Relaxed structures from a DFT study of interstitial H at the Si core of the basal 30° Shockley partial in SiC (P63mc)

They can include metastable forms and reference structures, such as a clean host or a free molecule. Learned potentials proposed many of the starting structures, and made any amorphous part.

The defect in the dipole's cell (C448HSi448, charge -3), relaxed in r2SCAN:
897
Lattice="19.1785 -20.1684 -0.681 18.2296 20.1684 0.7312 0 0 12.3107" pbc="T T T"
Si 11.867 0.266 0.043
Si 20.817 -2.199 0.13
C 15.394 -0.331 0.084
Si 27.592 0.558 0.065
C 17.269 -17.958 0.196
Si 20.835 -17.334 0.197
C 20.897 -5.354 0.241
Si 19.106 -4.73 0.229
C 19.051 -2.836 0.157
C 24.432 -2.8 0.183
Si 15.492 -2.22 0.193
Si 26.212 -2.129 0.193
C 15.553 -15.436 0.293
C 20.89 -15.442 0.255
Si 19.116 -14.814 0.267
C 19.146 -12.915 0.302
C 24.507 -12.926 0.324
Si 15.589 -12.294 0.334
Si 20.93 -12.293 0.302
C 15.594 -10.405 0.33
C 20.934 -10.399 0.307
Si 17.371 -9.775 0.306
Si 22.716 -9.764 0.327
C 17.362 -7.881 0.285
C 22.706 -7.862 0.317
Si 15.583 -7.263 0.3
Si 20.919 -7.245 0.284
C 15.563 -5.377 0.272
Si 13.783 -4.757 0.312
Si 24.475 -4.693 0.278
C 13.743 -2.865 0.275
Si 10.249 -2.316 0.335
C 13.809 -12.906 0.372
C 10.258 -10.391 0.429
C 26.29 -10.402 0.387
Si 12.039 -9.777 0.379
C 12.034 -7.894 0.357
Si 10.254 -7.287 0.417
Si 26.285 -7.21 0.393
C 10.25 -5.415 0.421
C 26.281 -5.301 0.359
Si 28.071 -9.767 0.453
C 28.067 -7.856 0.478
Si 8.479 -4.785 0.494
Si 29.895 -4.696 0.548
C 8.487 -2.907 0.533
C 31.674 -5.353 0.6
C 29.939 -2.804 0.613
Si 4.997 -2.22 0.648
Si 8.662 0.251 0.588
C 3.22 -2.848 0.664
Si 31.751 -2.188 0.698
C 5.074 -0.329 0.744
C 31.874 -0.297 0.85
Si 3.325 0.315 0.774
Si 35.421 0.323 0.841
Si 30.123 0.341 0.932
C 3.426 2.202 0.872
Si 7.048 2.786 0.933
C 8.848 2.116 0.984
C 30.195 2.241 1.034
Si 33.737 2.842 0.968
C 7.092 4.686 0.999
Si 5.304 5.335 0.969
Si 7.114 7.86 1.048
Si 28.469 2.967 1.139
Si 10.696 5.295 1.124
Si 32.018 5.367 1.077
C 10.693 7.212 1.13
C 28.492 4.831 1.162
Si 26.712 5.417 1.24
C 26.71 7.298 1.232
Si 12.473 7.852 1.209
Si 28.491 7.901 1.174
C 12.466 9.752 1.217
Si 24.928 10.398 1.227
C 24.929 12.279 1.222
Si 12.472 12.924 1.25
C 24.988 2.25 1.305
Si 12.52 2.785 1.348
C 12.498 4.683 1.257
C 23.18 4.753 1.318
Si 16.077 5.347 1.325
Si 21.406 5.369 1.339
C 16.054 7.244 1.284
C 21.384 7.263 1.308
Si 17.829 7.874 1.304
Si 23.156 7.895 1.283
C 17.819 9.762 1.292
C 23.15 9.775 1.265
Si 14.249 10.389 1.262
Si 19.598 10.397 1.291
C 14.254 12.288 1.282
C 19.604 12.29 1.298
Si 17.827 12.914 1.307
Si 23.158 12.908 1.268
C 17.853 14.801 1.34
C 23.174 14.789 1.299
Si 16.081 15.438 1.34
Si 21.409 15.43 1.335
Si 25.056 0.342 1.407
C 14.339 2.189 1.416
C 19.704 2.215 1.422
Si 17.917 2.835 1.421
Si 23.223 2.861 1.364
C 17.865 4.725 1.355
C 16.134 17.331 1.403
Si 17.922 17.965 1.418
C 23.317 -0.298 1.504
Si 19.804 0.319 1.527
C 18.004 19.857 1.495
C 18.056 -0.323 1.57
Si 14.451 0.297 1.597
C 19.931 -17.96 1.721
Si 18.166 -17.331 1.743
C 16.394 -2.848 1.732
C 21.725 -2.825 1.692
Si 18.15 -2.211 1.685
Si 23.497 -2.178 1.684
C 12.663 -0.353 1.691
C 18.217 -15.44 1.8
Si 16.448 -14.812 1.832
Si 21.795 -14.819 1.803
C 21.824 -12.916 1.84
Si 18.256 -12.295 1.844
C 18.262 -10.403 1.845
Si 20.041 -9.77 1.842
C 14.695 -7.882 1.848
C 20.031 -7.873 1.825
Si 18.249 -7.255 1.817
C 18.226 -5.366 1.78
C 23.58 -5.337 1.818
Si 16.442 -4.741 1.793
Si 21.782 -4.718 1.774
C 27.206 -2.728 1.812
Si 12.829 -2.234 1.807
C 16.476 -12.915 1.865
Si 12.928 -12.279 1.92
Si 23.61 -12.296 1.86
C 12.93 -10.398 1.91
C 23.612 -10.396 1.873
Si 14.705 -9.775 1.871
Si 25.395 -9.76 1.917
C 25.388 -7.848 1.921
Si 12.914 -7.268 1.884
Si 23.598 -7.231 1.861
C 12.895 -5.381 1.867
Si 11.114 -4.758 1.943
Si 27.192 -4.652 1.904
C 11.068 -2.833 1.949
Si 9.366 -9.777 1.976
C 9.363 -7.9 1.961
Si 7.589 -7.277 2.021
Si 28.966 -7.223 2.036
C 7.598 -5.402 2.044
C 28.976 -5.321 2.055
Si 5.838 -4.75 2.103
Si 7.664 -2.257 2.114
Si 32.582 -4.722 2.163
C 5.876 -2.858 2.161
C 32.635 -2.829 2.233
Si 2.347 -2.207 2.214
Si 29.051 -2.153 2.158
C 7.825 -0.368 2.191
Si 34.432 -2.199 2.269
C 2.42 -0.316 2.29
Si 0.667 0.321 2.316
Si 6.023 0.291 2.272
C 34.525 -0.308 2.368
Si 32.764 0.329 2.408
C 6.126 2.175 2.44
Si 4.343 2.82 2.428
C 29.273 -0.302 2.481
Si 27.616 0.557 2.527
C 32.842 2.218 2.502
C 4.397 4.714 2.491
Si 9.78 2.728 2.613
Si 31.084 2.853 2.575
C 9.792 4.647 2.628
C 31.125 4.748 2.621
Si 8 5.309 2.563
C 8.012 7.223 2.593
C 27.606 2.412 2.689
Si 29.372 5.417 2.695
C 29.38 7.298 2.705
Si 9.794 7.849 2.659
C 9.789 9.755 2.682
Si 11.57 10.392 2.747
Si 25.848 2.918 2.814
C 25.821 4.797 2.795
Si 13.395 5.327 2.798
Si 24.055 5.396 2.842
C 13.377 7.229 2.763
C 18.722 7.253 2.85
C 24.042 7.283 2.82
Si 15.155 7.864 2.811
Si 20.495 7.881 2.845
Si 25.82 7.901 2.777
C 15.146 9.756 2.807
C 20.487 9.768 2.829
C 25.816 9.777 2.759
Si 16.926 10.393 2.828
Si 22.264 10.401 2.809
C 11.57 12.298 2.773
C 16.932 12.288 2.841
C 22.268 12.289 2.809
Si 15.153 12.915 2.831
Si 20.495 12.914 2.838
C 25.961 -0.28 2.92
C 11.607 2.135 2.888
C 22.354 2.229 2.924
Si 15.238 2.822 2.944
Si 20.578 2.845 2.947
C 15.191 4.712 2.865
C 20.527 4.734 2.89
Si 18.747 5.358 2.887
C 15.18 14.804 2.864
C 20.517 14.799 2.869
Si 18.749 15.435 2.888
C 18.795 17.327 2.946
Si 22.441 0.332 3.034
C 17.036 2.205 2.969
C 15.403 -0.335 3.129
C 20.692 -0.313 3.086
Si 17.149 0.309 3.085
C 19.048 -2.836 3.239
Si 20.814 -2.2 3.211
C 17.269 -17.958 3.273
Si 20.836 -17.335 3.272
C 20.89 -15.443 3.332
Si 19.116 -14.815 3.345
C 15.564 -5.378 3.346
C 20.895 -5.356 3.321
Si 19.105 -4.73 3.308
C 13.743 -2.869 3.333
C 24.436 -2.798 3.259
Si 15.492 -2.223 3.258
Si 26.221 -2.114 3.261
Si 11.79 0.256 3.292
C 15.553 -15.436 3.37
C 13.81 -12.906 3.449
C 19.146 -12.915 3.38
C 24.504 -12.924 3.402
Si 15.589 -12.294 3.41
Si 20.93 -12.294 3.379
C 15.594 -10.405 3.404
C 20.934 -10.399 3.385
Si 17.371 -9.776 3.383
Si 22.716 -9.765 3.405
C 12.034 -7.894 3.434
C 17.363 -7.881 3.362
C 22.705 -7.863 3.396
Si 15.584 -7.264 3.377
Si 20.919 -7.246 3.363
C 26.282 -5.299 3.435
Si 13.784 -4.759 3.384
Si 24.477 -4.692 3.355
C 10.258 -10.39 3.507
C 26.29 -10.403 3.465
Si 12.039 -9.777 3.455
Si 28.071 -9.767 3.531
Si 10.253 -7.288 3.485
Si 26.286 -7.209 3.47
C 10.248 -5.417 3.491
C 28.067 -7.856 3.555
Si 8.476 -4.791 3.583
Si 29.897 -4.701 3.631
C 8.475 -2.919 3.643
Si 10.229 -2.315 3.596
C 31.675 -5.355 3.678
C 3.22 -2.847 3.735
C 29.944 -2.813 3.701
Si 4.998 -2.219 3.717
Si 31.753 -2.186 3.781
C 5.082 -0.328 3.787
Si 3.327 0.315 3.831
Si 8.591 0.265 3.835
C 31.878 -0.296 3.94
Si 35.424 0.322 3.919
C 3.428 2.201 3.946
Si 30.115 0.336 4.031
Si 7.033 2.803 4.02
Si 33.737 2.842 4.045
Si 5.3 5.34 4.047
C 8.813 2.139 4.08
C 30.194 2.233 4.117
C 7.084 4.696 4.078
Si 7.114 7.86 4.126
C 10.217 -0.506 4.155
H 27.598 0.566 4.249
Si 28.464 2.938 4.226
C 28.491 4.817 4.244
Si 10.697 5.296 4.198
Si 32.019 5.367 4.154
C 10.694 7.212 4.206
C 12.503 4.688 4.328
Si 26.714 5.412 4.317
C 26.711 7.296 4.31
Si 12.474 7.851 4.286
Si 28.491 7.903 4.253
C 12.467 9.752 4.295
C 23.151 9.776 4.343
Si 14.249 10.388 4.339
Si 24.928 10.398 4.305
C 24.929 12.281 4.299
Si 12.473 12.922 4.327
Si 23.159 12.908 4.344
C 25.004 2.254 4.382
Si 12.534 2.795 4.418
Si 23.232 2.859 4.441
C 17.864 4.723 4.434
C 23.182 4.751 4.396
Si 16.076 5.345 4.404
Si 21.408 5.369 4.417
C 16.053 7.242 4.362
C 21.385 7.263 4.386
Si 17.829 7.873 4.382
Si 23.156 7.895 4.361
C 17.819 9.762 4.369
Si 19.598 10.397 4.369
C 14.254 12.287 4.36
C 19.604 12.289 4.376
Si 17.828 12.914 4.385
C 17.854 14.801 4.418
C 23.174 14.79 4.372
Si 16.081 15.437 4.418
Si 21.409 15.431 4.411
Si 25.104 0.352 4.472
C 14.356 2.19 4.488
C 19.702 2.214 4.501
Si 17.915 2.833 4.5
C 16.134 17.33 4.48
Si 17.922 17.965 4.496
C 23.346 -0.291 4.578
Si 19.796 0.318 4.609
C 18.005 19.857 4.575
C 12.847 -0.369 4.748
C 18.039 -0.322 4.652
Si 14.536 0.296 4.659
C 19.934 -17.961 4.799
Si 18.167 -17.332 4.821
C 16.383 -2.844 4.811
C 21.731 -2.823 4.769
Si 18.144 -2.21 4.764
Si 23.505 -2.174 4.759
C 18.217 -15.441 4.878
Si 16.448 -14.812 4.91
Si 21.791 -14.815 4.882
C 16.475 -12.914 4.942
C 21.823 -12.914 4.918
Si 18.256 -12.295 4.922
Si 23.61 -12.296 4.938
C 18.261 -10.403 4.922
Si 14.709 -9.78 4.948
Si 20.04 -9.771 4.92
C 14.706 -7.895 4.925
C 20.03 -7.873 4.904
Si 18.247 -7.255 4.895
Si 23.598 -7.231 4.938
C 12.928 -5.42 4.944
C 18.222 -5.366 4.859
C 23.582 -5.338 4.895
Si 16.437 -4.739 4.871
Si 21.785 -4.717 4.852
C 27.206 -2.724 4.889
Si 12.874 -2.261 4.881
Si 12.928 -12.279 4.997
C 12.931 -10.397 4.988
C 23.612 -10.396 4.951
Si 25.395 -9.759 4.994
C 9.365 -7.892 5.04
C 25.389 -7.847 4.998
Si 12.931 -7.288 4.962
Si 11.154 -4.838 5.017
Si 27.192 -4.649 4.981
C 11.168 -3.009 5.019
Si 9.368 -9.773 5.054
Si 7.588 -7.279 5.1
Si 28.965 -7.224 5.114
C 7.59 -5.407 5.124
C 28.975 -5.325 5.134
Si 5.828 -4.756 5.182
Si 32.584 -4.724 5.241
C 5.843 -2.871 5.24
Si 7.601 -2.249 5.196
Si 29.048 -2.147 5.24
C 32.64 -2.832 5.311
Si 2.354 -2.207 5.292
Si 34.435 -2.2 5.347
C 7.614 -0.359 5.29
C 2.438 -0.316 5.367
C 34.534 -0.309 5.446
Si 0.675 0.32 5.393
Si 5.926 0.306 5.363
Si 32.779 0.329 5.483
C 6.102 2.188 5.521
Si 4.333 2.831 5.507
C 29.267 -0.299 5.581
C 32.847 2.218 5.58
Si 31.09 2.854 5.649
C 4.391 4.721 5.57
Si 8.002 5.309 5.639
Si 9.797 2.742 5.682
C 9.798 4.654 5.704
C 31.127 4.749 5.698
C 8.012 7.223 5.671
Si 9.794 7.848 5.736
C 27.606 2.415 5.795
Si 29.374 5.418 5.768
C 13.376 7.227 5.842
C 29.381 7.298 5.782
C 9.789 9.755 5.76
C 25.817 9.778 5.836
Si 11.57 10.392 5.825
C 10.243 -0.515 5.897
Si 27.62 0.557 5.935
C 11.637 2.153 5.947
Si 25.85 2.922 5.895
C 15.19 4.711 5.946
C 25.821 4.799 5.875
Si 13.392 5.324 5.879
Si 24.055 5.397 5.92
C 18.723 7.253 5.927
C 24.043 7.284 5.898
Si 15.154 7.863 5.889
Si 20.496 7.881 5.923
Si 25.821 7.901 5.854
C 15.145 9.755 5.884
C 20.488 9.768 5.906
Si 16.926 10.392 5.906
Si 22.264 10.401 5.886
C 11.57 12.297 5.851
C 16.933 12.287 5.919
C 22.269 12.29 5.887
Si 15.153 12.914 5.908
Si 20.496 12.915 5.915
C 15.181 14.803 5.942
C 20.519 14.8 5.947
C 25.95 -0.288 6.022
C 22.36 2.228 6.001
Si 15.234 2.821 6.025
Si 20.581 2.844 6.024
C 20.529 4.734 5.967
Si 18.748 5.357 5.964
Si 18.75 15.436 5.965
C 18.799 17.328 6.024
Si 22.458 0.333 6.107
C 17.034 2.205 6.051
C 15.395 -0.331 6.24
C 20.704 -0.312 6.161
Si 11.867 0.266 6.198
Si 17.145 0.31 6.183
C 19.051 -2.835 6.314
C 24.434 -2.801 6.336
Si 15.492 -2.22 6.349
Si 20.819 -2.199 6.287
Si 26.215 -2.124 6.34
C 17.27 -17.959 6.352
Si 20.834 -17.334 6.352
C 15.553 -15.436 6.449
C 20.889 -15.442 6.41
Si 19.116 -14.815 6.422
C 17.362 -7.881 6.441
Si 20.919 -7.245 6.44
C 15.563 -5.377 6.427
C 20.897 -5.354 6.398
Si 19.106 -4.73 6.385
Si 24.476 -4.693 6.432
C 13.743 -2.865 6.431
C 13.809 -12.906 6.527
C 19.146 -12.915 6.457
C 24.507 -12.926 6.48
Si 15.589 -12.294 6.489
Si 20.93 -12.293 6.457
C 15.594 -10.405 6.485
C 20.934 -10.399 6.463
C 26.29 -10.403 6.543
Si 12.039 -9.777 6.534
Si 17.371 -9.776 6.462
Si 22.716 -9.764 6.483
C 12.034 -7.894 6.512
C 22.706 -7.862 6.474
Si 15.583 -7.263 6.455
Si 26.286 -7.208 6.547
C 26.282 -5.298 6.513
Si 13.783 -4.757 6.467
Si 10.249 -2.316 6.49
C 10.259 -10.392 6.585
Si 28.071 -9.768 6.608
C 28.067 -7.857 6.634
Si 10.254 -7.287 6.573
C 10.25 -5.415 6.576
Si 8.479 -4.785 6.65
Si 29.899 -4.704 6.707
C 8.487 -2.907 6.688
Si 8.662 0.251 6.743
C 31.677 -5.357 6.756
C 3.22 -2.847 6.819
C 29.95 -2.819 6.776
Si 4.997 -2.22 6.803
Si 31.759 -2.191 6.857
C 5.073 -0.329 6.899
Si 3.324 0.315 6.929
C 31.905 -0.301 7.015
Si 35.423 0.322 6.999
C 3.426 2.202 7.027
Si 30.16 0.331 7.097
C 8.848 2.116 7.139
Si 7.048 2.786 7.088
Si 33.738 2.841 7.124
Si 5.303 5.335 7.125
C 30.208 2.236 7.194
C 7.092 4.686 7.154
Si 32.019 5.367 7.232
Si 7.114 7.86 7.204
Si 28.483 2.966 7.308
C 28.496 4.831 7.325
Si 10.696 5.295 7.279
C 10.693 7.212 7.285
Si 28.492 7.9 7.331
C 12.498 4.683 7.412
Si 26.716 5.414 7.395
C 16.054 7.243 7.44
C 26.711 7.297 7.388
Si 12.473 7.852 7.364
Si 23.157 7.893 7.439
C 12.466 9.752 7.373
C 17.819 9.762 7.447
C 23.151 9.775 7.421
Si 14.25 10.388 7.417
Si 19.598 10.397 7.447
Si 24.928 10.397 7.383
C 14.255 12.287 7.437
C 24.929 12.279 7.377
Si 12.474 12.921 7.405
Si 23.158 12.908 7.424
C 25.001 2.252 7.464
Si 12.52 2.785 7.503
Si 23.231 2.86 7.52
C 17.866 4.724 7.511
C 23.183 4.751 7.474
Si 16.077 5.347 7.481
Si 21.408 5.368 7.495
C 21.385 7.262 7.464
Si 17.829 7.873 7.459
C 19.604 12.289 7.453
Si 17.828 12.914 7.463
C 17.854 14.801 7.495
C 23.174 14.789 7.454
Si 16.081 15.437 7.496
Si 21.409 15.43 7.491
Si 25.096 0.351 7.572
C 14.339 2.189 7.571
C 19.705 2.215 7.577
Si 17.918 2.835 7.576
C 16.134 17.33 7.559
Si 17.922 17.965 7.574
C 18.058 -0.323 7.727
C 23.349 -0.295 7.669
Si 19.807 0.319 7.685
C 18.005 19.857 7.652
C 21.732 -2.822 7.848
Si 18.151 -2.211 7.841
Si 23.507 -2.177 7.839
C 12.663 -0.353 7.847
Si 14.45 0.298 7.752
C 19.931 -17.961 7.877
Si 18.166 -17.331 7.899
C 18.226 -5.366 7.936
Si 16.442 -4.741 7.948
Si 21.785 -4.717 7.93
C 16.394 -2.848 7.888
C 18.217 -15.44 7.956
Si 16.448 -14.812 7.988
Si 21.794 -14.819 7.958
C 16.476 -12.915 8.02
C 21.824 -12.916 7.995
Si 18.257 -12.295 8
Si 23.611 -12.296 8.015
C 18.262 -10.403 8
C 23.612 -10.396 8.028
Si 14.705 -9.775 8.026
Si 20.041 -9.77 7.998
C 14.695 -7.882 8.003
C 20.031 -7.873 7.981
Si 12.914 -7.268 8.039
Si 18.249 -7.255 7.973
Si 23.599 -7.229 8.017
C 12.894 -5.381 8.022
C 23.583 -5.335 7.974
C 27.21 -2.723 7.967
Si 12.829 -2.234 7.962
Si 12.928 -12.28 8.076
C 12.93 -10.399 8.065
Si 9.366 -9.777 8.131
Si 25.395 -9.759 8.072
C 9.362 -7.9 8.117
C 25.388 -7.847 8.076
Si 11.114 -4.758 8.098
Si 27.193 -4.649 8.059
C 11.068 -2.833 8.104
Si 7.589 -7.277 8.176
Si 28.965 -7.224 8.192
C 7.598 -5.402 8.199
C 28.976 -5.323 8.212
Si 5.838 -4.75 8.259
Si 32.583 -4.723 8.32
C 5.876 -2.858 8.316
Si 7.664 -2.257 8.27
Si 29.055 -2.154 8.307
C 7.825 -0.368 8.347
C 32.637 -2.83 8.393
Si 2.347 -2.207 8.37
Si 34.434 -2.2 8.428
C 2.42 -0.316 8.446
Si 6.023 0.291 8.427
Si 27.638 0.552 8.416
C 34.53 -0.309 8.531
Si 0.667 0.321 8.472
C 29.273 -0.297 8.627
Si 32.771 0.328 8.572
C 6.126 2.175 8.596
Si 4.343 2.82 8.584
C 4.396 4.714 8.647
C 32.848 2.217 8.661
Si 31.093 2.855 8.731
Si 8 5.309 8.718
C 8.012 7.223 8.748
Si 9.78 2.728 8.768
C 9.792 4.647 8.783
C 31.128 4.749 8.778
Si 9.794 7.849 8.814
C 9.789 9.755 8.837
C 27.621 2.365 8.862
Si 29.373 5.414 8.855
C 13.377 7.229 8.918
C 29.381 7.296 8.864
Si 25.822 7.899 8.933
C 25.817 9.776 8.914
Si 11.57 10.392 8.902
C 11.57 12.297 8.929
C 11.607 2.135 9.043
Si 25.86 2.911 8.975
C 15.191 4.712 9.02
C 20.528 4.734 9.045
C 25.829 4.79 8.951
Si 13.395 5.327 8.954
Si 18.747 5.358 9.042
Si 24.059 5.392 8.997
C 18.722 7.253 9.005
C 24.045 7.28 8.976
Si 15.155 7.864 8.967
Si 20.496 7.881 9
C 15.146 9.756 8.962
C 20.487 9.768 8.984
Si 16.926 10.392 8.984
Si 22.264 10.401 8.964
C 16.933 12.288 8.997
C 22.268 12.288 8.965
Si 15.153 12.914 8.986
Si 20.495 12.914 8.993
C 15.18 14.804 9.02
C 20.517 14.798 9.025
Si 18.749 15.435 9.043
C 26.059 -0.246 9.126
C 17.036 2.205 9.124
C 22.356 2.229 9.078
Si 15.237 2.822 9.099
Si 20.579 2.845 9.101
C 18.796 17.327 9.102
C 20.701 -0.311 9.242
Si 17.148 0.309 9.239
Si 22.455 0.333 9.191
C 15.402 -0.335 9.284
C 17.271 -17.958 9.43
Si 20.836 -17.335 9.428
C 19.051 -2.835 9.394
C 24.45 -2.787 9.413
Si 15.492 -2.223 9.413
Si 20.818 -2.198 9.366
Si 26.242 -2.107 9.428
Si 11.79 0.256 9.447
C 15.555 -15.435 9.527
C 20.89 -15.443 9.487
Si 19.116 -14.814 9.5
C 19.147 -12.915 9.535
Si 20.93 -12.293 9.534
C 20.934 -10.399 9.54
Si 17.371 -9.776 9.539
C 17.363 -7.881 9.517
Si 15.584 -7.264 9.532
Si 20.919 -7.245 9.518
C 15.563 -5.378 9.502
C 20.897 -5.354 9.476
Si 13.784 -4.759 9.539
Si 19.106 -4.73 9.463
Si 24.482 -4.686 9.51
C 13.743 -2.869 9.488
C 13.811 -12.906 9.605
C 24.504 -12.924 9.557
Si 15.59 -12.294 9.565
C 15.595 -10.405 9.56
C 26.29 -10.403 9.62
Si 12.039 -9.777 9.61
Si 22.716 -9.764 9.56
C 12.034 -7.894 9.589
C 22.706 -7.863 9.551
Si 10.253 -7.288 9.641
Si 26.286 -7.209 9.625
C 10.248 -5.417 9.646
C 26.284 -5.3 9.59
C 10.258 -10.39 9.663
Si 28.071 -9.768 9.686
C 28.067 -7.857 9.711
Si 8.476 -4.791 9.738
C 31.673 -5.354 9.834
Si 29.894 -4.698 9.786
C 8.475 -2.918 9.798
Si 10.228 -2.315 9.751
C 3.22 -2.847 9.891
C 29.937 -2.805 9.858
Si 4.998 -2.219 9.872
Si 31.747 -2.185 9.938
C 5.082 -0.328 9.942
Si 3.328 0.315 9.987
Si 8.59 0.265 9.991
C 31.857 -0.294 10.099
Si 35.425 0.322 10.078
C 3.428 2.201 10.102
Si 30.087 0.349 10.177
C 8.813 2.139 10.236
Si 7.033 2.803 10.175
Si 33.74 2.843 10.203
C 7.084 4.696 10.233
Si 5.3 5.34 10.202
C 10.217 -0.506 10.31
C 30.202 2.238 10.274
Si 32.021 5.368 10.31
Si 7.113 7.86 10.281
Si 28.468 2.915 10.387
C 28.487 4.8 10.403
Si 10.697 5.296 10.353
C 10.694 7.212 10.361
Si 12.473 7.851 10.442
Si 28.491 7.903 10.409
C 24.998 2.261 10.537
C 12.503 4.688 10.484
Si 26.716 5.408 10.474
C 16.053 7.243 10.518
C 21.385 7.263 10.541
C 26.712 7.293 10.466
Si 17.829 7.873 10.537
Si 23.157 7.893 10.516
C 12.467 9.752 10.45
C 17.819 9.762 10.525
C 23.151 9.775 10.498
Si 14.249 10.389 10.495
Si 19.598 10.397 10.524
Si 24.928 10.398 10.46
C 14.254 12.288 10.515
C 19.604 12.289 10.531
C 24.929 12.28 10.454
Si 12.472 12.923 10.483
Si 17.828 12.914 10.541
Si 23.159 12.908 10.499
C 23.174 14.79 10.527
Si 25.131 0.367 10.637
C 14.355 2.19 10.643
Si 12.534 2.795 10.574
Si 23.228 2.861 10.595
C 17.864 4.723 10.588
C 23.182 4.752 10.551
Si 16.076 5.345 10.559
Si 21.407 5.369 10.572
C 17.854 14.801 10.573
Si 16.082 15.437 10.574
Si 21.41 15.431 10.566
C 16.135 17.33 10.638
C 23.366 -0.287 10.733
C 19.701 2.214 10.655
Si 17.914 2.833 10.654
Si 17.923 17.965 10.652
C 18.006 19.856 10.732
C 18.038 -0.322 10.805
Si 14.535 0.297 10.814
Si 19.795 0.318 10.761
C 21.735 -2.82 10.923
Si 18.144 -2.21 10.918
Si 23.511 -2.17 10.913
C 12.847 -0.369 10.903
C 19.935 -17.961 10.955
Si 18.168 -17.332 10.977
C 18.218 -15.44 11.034
Si 21.791 -14.815 11.037
C 18.222 -5.365 11.013
C 23.584 -5.335 11.048
Si 16.437 -4.739 11.026
Si 21.787 -4.715 11.006
C 16.383 -2.844 10.966
Si 12.874 -2.261 11.036
Si 16.449 -14.811 11.066
C 16.476 -12.914 11.098
C 21.823 -12.914 11.073
Si 18.257 -12.295 11.078
Si 23.61 -12.296 11.094
C 12.93 -10.398 11.143
C 18.261 -10.403 11.078
C 23.612 -10.396 11.106
Si 14.709 -9.781 11.104
Si 20.04 -9.771 11.075
Si 25.395 -9.759 11.149
C 14.706 -7.895 11.081
C 20.03 -7.873 11.058
Si 12.931 -7.288 11.117
Si 18.247 -7.255 11.05
Si 23.599 -7.229 11.093
C 12.928 -5.42 11.1
Si 27.189 -4.653 11.138
C 27.198 -2.731 11.05
Si 12.928 -12.279 11.152
Si 9.367 -9.773 11.209
C 9.365 -7.891 11.195
C 25.389 -7.847 11.153
Si 11.154 -4.838 11.172
C 11.168 -3.009 11.174
Si 7.588 -7.278 11.255
Si 28.965 -7.224 11.269
C 7.59 -5.407 11.279
C 28.973 -5.323 11.289
Si 5.828 -4.756 11.337
Si 32.582 -4.723 11.396
C 5.843 -2.871 11.395
Si 2.354 -2.207 11.447
Si 7.601 -2.249 11.351
Si 29.022 -2.139 11.388
C 7.614 -0.359 11.446
C 32.637 -2.83 11.466
Si 34.432 -2.2 11.503
C 2.439 -0.316 11.523
Si 0.676 0.32 11.549
Si 5.927 0.306 11.519
C 34.525 -0.308 11.601
Si 32.767 0.33 11.637
C 29.157 -0.263 11.692
C 6.102 2.188 11.677
C 32.846 2.219 11.737
Si 4.333 2.831 11.663
C 4.391 4.721 11.725
Si 9.797 2.742 11.837
Si 31.091 2.857 11.805
Si 8.002 5.309 11.795
C 8.012 7.223 11.826
C 27.586 2.37 11.933
C 9.798 4.654 11.859
C 31.127 4.75 11.854
Si 29.373 5.416 11.922
C 29.381 7.297 11.936
Si 9.794 7.848 11.892
C 9.789 9.755 11.915
C 25.821 4.797 12.031
Si 13.392 5.324 12.035
C 13.376 7.228 11.997
Si 15.154 7.863 12.045
Si 25.821 7.901 12.009
C 15.145 9.756 12.04
C 25.817 9.778 11.991
Si 11.57 10.392 11.98
Si 22.264 10.401 12.041
C 11.57 12.298 12.006
C 22.269 12.29 12.042
C 10.243 -0.515 12.052
C 11.637 2.153 12.103
Si 25.839 2.922 12.05
C 15.189 4.711 12.101
C 20.527 4.735 12.122
Si 18.747 5.358 12.119
Si 24.054 5.396 12.076
C 18.722 7.253 12.082
C 24.043 7.283 12.053
Si 20.496 7.882 12.078
C 20.487 9.768 12.062
Si 16.926 10.392 12.061
C 16.932 12.287 12.074
Si 15.153 12.915 12.064
Si 20.496 12.915 12.07
C 15.18 14.804 12.097
C 20.519 14.799 12.102
Si 18.75 15.436 12.121
C 25.95 -0.283 12.189
C 17.033 2.205 12.206
C 22.354 2.229 12.153
Si 15.234 2.821 12.18
Si 20.578 2.845 12.178
C 18.799 17.328 12.179
C 20.698 -0.312 12.31
Si 17.144 0.31 12.337
Si 22.45 0.333 12.255
